Relaxed structures: Fm-3m Ir(111) on P63/mmc Nb2AlC(0001)

4 cells of Ir(111) on 3 of Nb2AlC(0001), with [1-10] along [1-100]; the film is strained by −1.1% and −1.1% in the plane and +0.7% along its normal. The learned potential PET-MAD placed the film on the substrate, for up to three pairs of terminations. DFT then relaxed up to 6 Å on each side of the interface, with the rest of the substrate held and the rest of the film rigid, and the same atoms of each slab alone.

The interface (Al6C6Ir24Nb12), relaxed in r2SCAN+rVV10:
48
Lattice="0 5.3635 0 -4.6449 -2.6817 0 0 0 38.4" pbc="T T F"
Al -4.64 -0.896 6.664
Al -3.092 1.786 6.664
Al -1.544 4.467 6.664
Nb -1.55 0.892 8.879
Nb -3.098 3.573 8.879
Nb -0.001 3.574 8.879
C -3.097 0 10.116
C -0.001 0 10.116
C -1.549 2.682 10.116
Nb -1.548 -0.894 11.368
Nb -3.097 1.788 11.368
Nb 0 1.788 11.368
Al -3.097 -1.788 13.599
Al -1.548 0.894 13.599
Al 0 3.576 13.599
Nb -3.095 1.796 15.841
Nb -0.007 1.777 15.841
Nb -1.531 4.458 15.839
C -3.094 -0.004 17.021
C -4.639 2.678 17.147
C -1.546 2.676 17.131
Nb -3.077 -1.73 18.355
Nb -4.591 0.852 18.364
Nb -1.596 0.855 18.357
Ir -3.112 0.016 20.619
Ir -0.731 1.408 20.648
Ir -0.86 4.089 20.642
Ir -3.141 2.622 20.658
Ir -2.373 -1.328 22.911
Ir -0.026 0.032 22.897
Ir -2.313 1.359 22.909
Ir -0.014 2.751 22.913
Ir -3.897 -1.311 25.122
Ir -1.572 0.024 25.123
Ir -3.891 1.374 25.125
Ir -1.568 2.71 25.117
Ir -3.115 0.035 27.352
Ir -0.792 1.376 27.352
Ir -3.115 2.717 27.352
Ir -0.792 4.058 27.352
Ir -2.338 -1.308 29.564
Ir -0.016 0.033 29.564
Ir -2.338 1.374 29.564
Ir -0.016 2.715 29.564
Ir -3.885 -1.309 31.744
Ir -1.562 0.032 31.744
Ir -3.885 1.373 31.744
Ir -1.562 2.714 31.744

The strained slab of Fm-3m Ir(111) alone (Ir24), relaxed in r2SCAN+rVV10:
24
Lattice="0 5.3635 0 -4.6449 -2.6817 0 0 0 25.6" pbc="T T F"
Ir -3.092 -0.393 7.289
Ir -0.769 0.948 7.289
Ir -3.092 2.289 7.289
Ir -0.769 3.629 7.289
Ir -4.631 -0.374 9.47
Ir -2.308 0.966 9.47
Ir -4.631 2.307 9.47
Ir -2.308 3.648 9.47
Ir -3.853 -1.709 11.685
Ir -1.531 -0.368 11.685
Ir -3.853 0.973 11.685
Ir -1.531 2.314 11.685
Ir -3.086 -0.376 13.921
Ir -0.763 0.965 13.921
Ir -3.086 2.306 13.921
Ir -0.763 3.647 13.921
Ir -4.631 -0.378 16.132
Ir -2.309 0.963 16.132
Ir -4.631 2.304 16.132
Ir -2.309 3.644 16.132
Ir -3.856 -1.72 18.312
Ir -1.533 -0.379 18.312
Ir -3.856 0.962 18.312
Ir -1.533 2.303 18.312

The interface (Al6C6Ir24Nb12), relaxed in r2SCAN+rVV10:
48
Lattice="0 5.3635 0 -4.6449 -2.6817 0 0 0 38.4" pbc="T T F"
Nb -4.642 -0.895 6.784
Nb -3.094 1.787 6.784
Nb -1.546 4.468 6.784
C -3.094 -0.003 7.954
C -4.642 2.679 7.954
C -1.546 2.679 7.954
Nb -4.641 0.893 9.206
Nb -1.544 0.893 9.206
Nb -3.092 3.575 9.206
Al -1.548 -0.894 11.442
Al -3.097 1.788 11.442
Al 0 1.788 11.442
Nb -3.099 -1.782 13.673
Nb -1.552 0.899 13.677
Nb -0.003 3.582 13.675
C -3.109 -0.001 14.933
C -0.003 0.02 14.921
C -1.534 2.676 14.922
Nb -3.099 1.807 16.138
Nb -1.538 4.463 16.139
Nb -4.64 -0.891 16.191
Al -1.978 0.651 18.404
Al -4.635 1.193 18.438
Al -2.82 3.432 18.453
Ir -3.565 -0.319 20.294
Ir -3.566 2.346 20.586
Ir -1.239 3.704 20.598
Ir -1.204 1.037 20.659
Ir -2.778 1.044 22.805
Ir -0.45 2.407 22.826
Ir -2.796 3.738 22.799
Ir -0.458 5.068 22.826
Ir -4.329 -1.631 25.026
Ir -2.007 -0.296 25.024
Ir -4.322 1.051 25.043
Ir -2.006 2.39 25.022
Ir -3.552 -0.286 27.259
Ir -1.229 1.055 27.259
Ir -3.552 2.396 27.259
Ir -1.229 3.737 27.259
Ir -2.775 1.052 29.47
Ir -0.452 2.393 29.47
Ir -2.775 3.734 29.47
Ir -0.452 5.075 29.47
Ir -4.322 -1.63 31.65
Ir -1.999 -0.289 31.65
Ir -4.322 1.052 31.65
Ir -1.999 2.393 31.65
